Relaxed structures: Imma Zn2SnO4(100) [spinel (110)] on Fm-3m Ar(110)

1 cell of Zn2SnO4(100) on 3 of Ar(110), with [010] along [1-1-2]; the film is strained by +3.5% and +1.7% in the plane and −2.3% along its normal. The learned potential PET-MAD placed the film on the substrate, for up to three pairs of terminations. DFT then relaxed up to 6 Å on each side of the interface, with the rest of the substrate held and the rest of the film rigid, and the same atoms of each slab alone.

The interface (30 Ar, 64 O, 16 Sn and 32 Zn atoms), relaxed in r2SCAN+rVV10:
142
Lattice="3.6603 5.1765 0 -7.3206 5.1765 0 0 0 56" pbc="T T F"
Ar -1.846 2.585 6.759
Ar 1.814 2.585 6.759
Ar -1.846 7.762 6.759
Ar -3.669 5.165 8.683
Ar -0.009 5.165 8.683
Ar 3.651 5.165 8.683
Ar -1.841 2.585 10.594
Ar 1.82 2.585 10.594
Ar -1.841 7.761 10.594
Ar 0 0 12.591
Ar -3.66 5.176 12.591
Ar 0 5.177 12.591
Ar -1.83 2.588 14.421
Ar 1.83 2.588 14.421
Ar -1.83 7.765 14.421
Ar 0 0 16.252
Ar -3.66 5.176 16.252
Ar 0 5.177 16.252
Ar -1.83 2.588 18.082
Ar 1.83 2.588 18.082
Ar -1.83 7.765 18.082
Ar 0.157 4.89 20.228
Ar -7.125 5.152 20.259
Ar -3.39 5.873 20.512
Ar -0.826 8.037 21.6
Ar -5.506 7.642 22.826
Ar -1.517 1.671 23.095
Ar -0.725 5.123 23.777
Ar -2.616 8.235 24.61
Ar -3.71 5.051 25.416
O 0.115 2.394 25.944
O 1.897 5.008 25.924
Zn 0.306 6.118 26.055
Sn -0.62 1.021 27.182
Sn 1.161 3.538 27.194
O -2.523 2.164 27.276
O -0.551 4.936 27.307
O -6.304 5.049 27.404
O -4.528 7.554 27.405
Zn -2.159 3.99 27.672
Zn -2.926 8.424 27.805
O 0.16 2.35 28.676
O 2.019 4.931 28.656
Zn -5.252 6.184 28.671
O -3.418 4.887 28.875
Zn 0.337 6.11 28.864
O -1.589 7.479 28.882
O -2.717 2.344 30.244
Zn -4.232 9.349 30.211
Zn -0.804 3.042 30.25
Sn -4.351 3.605 30.266
O -5.968 4.865 30.251
O -0.787 5.075 30.254
Sn -2.519 6.196 30.265
O -4.244 7.303 30.252
O -3.437 4.904 31.634
O -1.586 7.475 31.634
Zn -5.258 6.19 31.71
Zn 0.233 6.19 31.711
O 0.244 2.298 31.787
O 2.055 4.901 31.786
Sn -0.682 1.012 33.171
O -2.419 2.125 33.171
Sn 1.149 3.601 33.171
Zn -2.355 4.13 33.172
O -0.479 4.871 33.171
O -6.262 5.077 33.172
O -4.542 7.508 33.172
Zn -2.667 8.249 33.172
O 0.244 2.298 34.557
O 2.053 4.904 34.557
Zn -5.258 6.19 34.633
Zn 0.233 6.19 34.633
O -3.436 4.901 34.709
O -1.586 7.475 34.71
O -2.712 2.331 36.094
Zn -0.837 3.073 36.095
Sn -4.342 3.601 36.094
O -5.97 4.871 36.094
O -0.772 5.077 36.095
Sn -2.512 6.188 36.094
O -4.25 7.302 36.094
Zn -4.185 9.306 36.094
O -3.437 4.904 37.48
O -1.586 7.475 37.48
O 0.244 2.298 37.632
O 2.055 4.901 37.632
Zn -5.258 6.19 37.556
Zn 0.233 6.19 37.556
Sn -0.682 1.012 39.017
O -2.419 2.125 39.017
Sn 1.149 3.601 39.017
Zn -2.355 4.13 39.017
O -0.479 4.871 39.017
O -6.262 5.077 39.018
O -4.542 7.508 39.017
Zn -2.667 8.249 39.017
O 0.244 2.298 40.402
O 2.053 4.904 40.403
Zn -5.258 6.19 40.479
Zn 0.233 6.19 40.478
O -3.436 4.901 40.554
O -1.586 7.475 40.555
O -2.712 2.331 41.94
Zn -0.837 3.073 41.94
Sn -4.342 3.601 41.94
O -5.97 4.871 41.939
O -0.772 5.077 41.94
Sn -2.512 6.188 41.94
O -4.25 7.302 41.939
Zn -4.185 9.306 41.94
O -3.437 4.904 43.325
O -1.586 7.475 43.325
Zn -5.258 6.19 43.401
Zn 0.233 6.19 43.401
O 0.244 2.298 43.478
O 2.055 4.901 43.477
Sn -0.691 1.022 44.85
Sn 1.136 3.606 44.85
O -2.42 2.125 44.858
Zn -2.395 4.164 44.91
O -0.481 4.869 44.857
O -6.275 5.07 44.862
O -4.542 7.522 44.862
Zn -2.625 8.21 44.873
O 0.245 2.299 46.235
O 2.067 4.893 46.242
Zn -5.144 6.109 46.235
O -1.646 7.52 46.438
O -3.472 4.927 46.472
Zn 0.243 6.186 46.451
Zn -1.078 3.238 47.35
Zn -4 9.184 47.441
O -2.678 2.365 47.715
O -0.79 5.038 47.715
O -6.062 4.944 47.814
O -4.349 7.364 47.813
Sn -4.312 3.523 47.937
Sn -2.428 6.191 47.937
Zn -5.155 6.119 48.998
O -3.602 5.022 49.196
O -1.729 7.58 49.163

The strained slab of Imma Zn2SnO4(100) [spinel (110)] alone (64 O, 16 Sn and 32 Zn atoms), relaxed in r2SCAN+rVV10:
112
Lattice="3.6603 5.1765 0 -7.3206 5.1765 0 0 0 38.4" pbc="T T F"
O 0.111 2.407 7.595
O 1.89 5.032 7.564
Zn 0.324 6.14 7.745
Sn -0.603 1.025 8.823
Sn 1.176 3.541 8.823
O -2.507 2.187 8.948
O -0.555 4.949 8.947
O -6.289 5.051 9.044
O -4.514 7.56 9.043
Zn -2.145 4.002 9.34
Zn -2.913 8.428 9.439
O 0.177 2.36 10.318
O 2.025 4.935 10.293
Zn -5.24 6.191 10.305
O -3.416 4.899 10.518
Zn 0.354 6.117 10.522
O -1.583 7.486 10.528
O -2.709 2.357 11.895
Zn -0.792 3.044 11.891
Sn -4.349 3.615 11.909
O -5.966 4.873 11.896
O -0.783 5.081 11.894
Sn -2.516 6.207 11.909
O -4.242 7.312 11.894
Zn -4.226 9.354 11.853
O -3.433 4.913 13.279
O -1.582 7.484 13.279
O 0.248 2.307 13.432
O 2.059 4.91 13.431
Zn -5.254 6.199 13.355
Zn 0.237 6.199 13.356
Sn -0.678 1.021 14.816
O -2.415 2.134 14.816
Sn 1.153 3.61 14.816
Zn -2.351 4.138 14.817
O -0.475 4.88 14.816
O -6.258 5.086 14.817
O -4.538 7.517 14.816
Zn -2.663 8.258 14.817
O 0.248 2.307 16.202
O 2.057 4.913 16.202
Zn -5.254 6.199 16.278
Zn 0.237 6.199 16.278
O -3.432 4.91 16.354
O -1.582 7.484 16.355
O -2.708 2.34 17.739
Zn -0.833 3.082 17.74
Sn -4.338 3.61 17.739
O -5.966 4.88 17.739
O -0.768 5.086 17.74
Sn -2.508 6.197 17.739
O -4.246 7.31 17.739
Zn -4.181 9.315 17.739
O -3.433 4.913 19.125
O -1.582 7.484 19.125
Zn -5.254 6.199 19.201
Zn 0.237 6.199 19.201
O 0.248 2.307 19.277
O 2.059 4.91 19.276
Sn -0.678 1.021 20.662
O -2.415 2.134 20.662
Sn 1.153 3.61 20.662
Zn -2.351 4.138 20.662
O -0.475 4.88 20.662
O -6.258 5.086 20.663
O -4.538 7.517 20.662
Zn -2.663 8.258 20.662
O 0.248 2.307 22.047
O 2.057 4.913 22.048
Zn -5.254 6.199 22.124
Zn 0.237 6.199 22.123
O -3.432 4.91 22.199
O -1.582 7.484 22.2
O -2.708 2.34 23.585
Zn -0.833 3.082 23.585
Sn -4.338 3.61 23.584
O -5.966 4.88 23.584
O -0.768 5.086 23.585
Sn -2.508 6.197 23.584
O -4.246 7.31 23.584
Zn -4.181 9.315 23.585
O -3.433 4.913 24.97
Zn -5.254 6.199 25.046
Zn 0.237 6.199 25.046
O -1.582 7.484 24.97
O 0.248 2.307 25.123
O 2.059 4.91 25.122
Sn -0.686 1.03 26.494
O -2.416 2.134 26.503
Sn 1.14 3.615 26.495
O -0.477 4.878 26.502
O -6.271 5.079 26.507
O -4.538 7.531 26.507
Zn -2.621 8.219 26.518
Zn -2.391 4.173 26.555
O 0.249 2.308 27.88
O 2.071 4.902 27.887
Zn -5.14 6.118 27.88
O -3.468 4.936 28.117
Zn 0.247 6.194 28.096
O -1.642 7.529 28.083
Zn -1.074 3.247 28.995
Zn -3.996 9.192 29.086
O -2.674 2.374 29.36
O -0.786 5.047 29.36
O -6.058 4.953 29.459
O -4.345 7.373 29.458
Sn -4.308 3.532 29.582
Sn -2.424 6.2 29.581
Zn -5.151 6.128 30.643
O -3.598 5.031 30.841
O -1.725 7.589 30.808

The interface (30 Ar, 64 O, 16 Sn and 32 Zn atoms), relaxed in r2SCAN+rVV10:
142
Lattice="3.6603 5.1765 0 -7.3206 5.1765 0 0 0 57.6" pbc="T T F"
Ar -1.846 2.585 7.292
Ar 1.814 2.585 7.292
Ar -1.846 7.762 7.292
Ar -3.669 5.165 9.216
Ar -0.009 5.165 9.216
Ar 3.651 5.165 9.216
Ar -1.841 2.585 11.127
Ar 1.82 2.585 11.127
Ar -1.841 7.761 11.127
Ar 0 0 13.124
Ar -3.66 5.176 13.124
Ar 0 5.177 13.124
Ar -1.83 2.588 14.954
Ar 1.83 2.588 14.954
Ar -1.83 7.765 14.954
Ar 0 0 16.785
Ar -3.66 5.176 16.785
Ar 0 5.177 16.785
Ar -1.83 2.588 18.615
Ar 1.83 2.588 18.615
Ar -1.83 7.765 18.615
Ar -0.055 5.328 20.529
Ar -7.218 5.175 20.605
Ar -3.598 4.625 21.034
Ar 1.597 2.838 22.36
Ar -2.138 7.465 22.768
Ar -1.809 1.953 23.212
Ar -4.837 5.33 24.508
Ar -0.504 5.003 24.952
Ar -4.349 8.795 25.623
O 0.292 1.593 26.397
O -3.24 2.908 26.365
Sn -1.483 2.138 26.91
Zn -3.744 4.489 27.049
O 1.203 6.014 28.045
Zn 1.001 2.311 28.072
O -0.709 3.47 28.142
O -4.307 5.878 28.082
O -2.184 8.385 28.161
Zn -0.443 7.054 28.257
Sn -3.347 7.221 29.409
O -5.085 8.326 29.357
O 0.473 0.746 29.498
Zn 2.245 5.188 29.469
O -1.637 6.091 29.544
O -3.564 3.427 29.565
Zn -1.696 4.112 29.632
Sn -5.27 4.635 29.551
O -4.3 5.973 30.857
O -2.502 8.495 30.905
Zn 1.228 2.031 30.977
Zn -0.679 7.256 31.026
O -0.59 3.308 31.095
O 1.182 5.925 31.066
O 0.193 0.926 32.438
Sn -1.547 2.037 32.438
O -3.287 3.151 32.438
O 1.911 3.358 32.438
Sn 0.283 4.625 32.438
Zn -3.213 5.165 32.439
O -1.345 5.895 32.439
Zn -3.541 9.263 32.439
O -0.62 3.325 33.824
O 1.187 5.927 33.824
Zn 1.199 2.037 33.9
Zn -0.631 7.213 33.9
O -4.304 5.927 33.976
O -2.453 8.501 33.976
O 0.485 0.719 35.362
O 2.204 3.151 35.361
O -3.579 3.358 35.361
Zn -1.711 4.087 35.361
Sn -5.208 4.625 35.361
Zn 2.278 5.166 35.361
O -1.637 6.102 35.361
Sn -3.377 7.213 35.361
O -4.304 5.927 36.746
O -2.45 8.501 36.747
Zn 1.2 2.037 36.823
Zn -0.631 7.213 36.822
O -0.623 3.325 36.898
O 1.187 5.927 36.899
O 0.193 0.926 38.283
Sn -1.547 2.037 38.284
O -3.287 3.151 38.284
O 1.911 3.358 38.283
Sn 0.283 4.625 38.283
Zn -3.213 5.165 38.284
O -1.345 5.895 38.284
Zn -3.541 9.263 38.284
Zn 1.199 2.037 39.745
O -0.62 3.325 39.669
O 1.187 5.927 39.669
Zn -0.631 7.213 39.745
O -4.304 5.927 39.822
O -2.453 8.501 39.821
O 0.485 0.719 41.207
O 2.204 3.151 41.206
O -3.579 3.358 41.206
Zn -1.711 4.087 41.207
Sn -5.208 4.625 41.206
Zn 2.278 5.166 41.207
O -1.637 6.102 41.206
Sn -3.377 7.213 41.206
O -4.304 5.927 42.592
O -2.45 8.501 42.592
Zn 1.2 2.037 42.668
O -0.623 3.325 42.744
O 1.187 5.927 42.744
Zn -0.631 7.213 42.668
O 0.193 0.926 44.129
Sn -1.547 2.037 44.129
O -3.287 3.151 44.129
O 1.911 3.358 44.129
Sn 0.283 4.625 44.129
Zn -3.213 5.165 44.13
O -1.345 5.895 44.13
Zn -3.541 9.263 44.129
Zn 1.249 2.011 45.548
O -0.618 3.316 45.505
O 1.16 5.954 45.475
Zn -0.641 7.237 45.592
O -4.293 5.883 45.66
O -2.408 8.513 45.711
Zn 2.287 5.187 46.946
O 0.473 0.716 47.02
Sn -3.349 7.157 47.02
O -5.05 8.375 47.007
Zn -1.662 4.069 47.124
O -1.606 6.096 47.069
O -3.583 3.385 47.214
Sn -5.208 4.656 47.152
Zn 1.011 2.161 48.312
O 1.37 5.933 48.434
O -4.518 6.145 48.404
O -0.501 3.371 48.533
Zn -0.338 7.122 48.5
O -2.484 8.476 48.49
Zn -3.975 8.598 49.514
Sn 0.387 4.742 49.668
O 1.717 3.36 50.246
O -0.776 6.204 50.154

The strained slab of Imma Zn2SnO4(100) [spinel (110)] alone (64 O, 16 Sn and 32 Zn atoms), relaxed in r2SCAN+rVV10:
112
Lattice="3.6603 5.1765 0 -7.3206 5.1765 0 0 0 38.4" pbc="T T F"
O -3.213 2.949 7.246
O 0.292 1.577 7.33
Sn -1.478 2.153 7.821
Zn -3.707 4.492 7.998
Zn 1.001 2.304 8.988
O -4.313 5.878 8.999
O 1.193 6.039 8.957
O -0.704 3.488 9.052
O -2.189 8.37 9.08
Zn -0.455 7.056 9.179
Sn -3.355 7.217 10.331
O -5.092 8.325 10.271
O 0.463 0.742 10.415
Zn 2.23 5.19 10.375
O -3.568 3.432 10.473
Zn -1.696 4.109 10.548
Sn -5.282 4.63 10.464
O -1.644 6.088 10.467
O -4.311 5.969 11.772
O -2.507 8.492 11.823
Zn 1.219 2.026 11.894
Zn -0.685 7.251 11.942
O -0.597 3.302 12.011
O 1.172 5.921 11.981
O 0.185 0.92 13.354
Sn -1.555 2.031 13.355
O -3.295 3.145 13.355
O 1.903 3.352 13.354
Sn 0.275 4.619 13.354
Zn -3.221 5.16 13.355
O -1.353 5.89 13.355
Zn -3.549 9.257 13.355
O -0.628 3.319 14.74
O 1.179 5.921 14.74
Zn 1.191 2.031 14.816
Zn -0.639 7.208 14.817
O -4.312 5.921 14.893
O -2.461 8.496 14.892
O 0.477 0.713 16.278
O 2.196 3.145 16.277
O -3.587 3.352 16.277
Zn -1.719 4.081 16.278
Sn -5.216 4.619 16.277
Zn 2.27 5.16 16.278
O -1.645 6.096 16.277
Sn -3.385 7.208 16.277
Zn 1.192 2.031 17.739
O -4.312 5.921 17.663
Zn -0.639 7.208 17.739
O -2.458 8.495 17.663
O -0.631 3.319 17.815
O 1.179 5.921 17.816
O 0.185 0.92 19.2
Sn -1.555 2.031 19.2
O -3.295 3.145 19.2
O 1.903 3.352 19.2
Sn 0.275 4.619 19.2
Zn -3.221 5.16 19.201
O -1.353 5.89 19.201
Zn -3.549 9.257 19.2
O -0.628 3.319 20.586
O 1.179 5.921 20.586
Zn 1.191 2.031 20.662
O -4.312 5.921 20.738
Zn -0.639 7.208 20.662
O -2.461 8.495 20.737
O 0.477 0.713 22.123
O 2.196 3.145 22.123
O -3.587 3.352 22.122
Zn -1.719 4.081 22.123
Sn -5.216 4.619 22.123
Zn 2.27 5.16 22.123
O -1.645 6.096 22.122
Sn -3.385 7.208 22.123
O -4.312 5.921 23.508
O -2.458 8.495 23.508
Zn 1.192 2.031 23.585
Zn -0.639 7.208 23.584
O -0.631 3.319 23.66
O 1.179 5.921 23.661
O 0.185 0.92 25.045
Sn -1.555 2.031 25.045
O -3.295 3.145 25.046
O 1.903 3.352 25.045
Sn 0.275 4.619 25.045
Zn -3.221 5.16 25.046
O -1.353 5.89 25.046
Zn -3.549 9.257 25.046
O -0.626 3.31 26.422
O 1.152 5.948 26.391
Zn 1.241 2.006 26.464
Zn -0.649 7.231 26.509
O -4.301 5.877 26.576
O -2.416 8.507 26.627
O 0.465 0.71 27.937
Zn 2.279 5.181 27.862
Sn -3.357 7.151 27.936
O -5.058 8.37 27.923
Zn -1.67 4.064 28.041
O -1.614 6.09 27.985
O -3.591 3.38 28.131
Sn -5.216 4.65 28.069
Zn 1.003 2.155 29.228
O -4.526 6.139 29.321
O -0.509 3.365 29.449
O 1.362 5.928 29.35
Zn -0.346 7.116 29.417
O -2.492 8.47 29.406
Zn -3.983 8.592 30.431
Sn 0.379 4.737 30.585
O -0.784 6.199 31.071
O 1.709 3.354 31.163
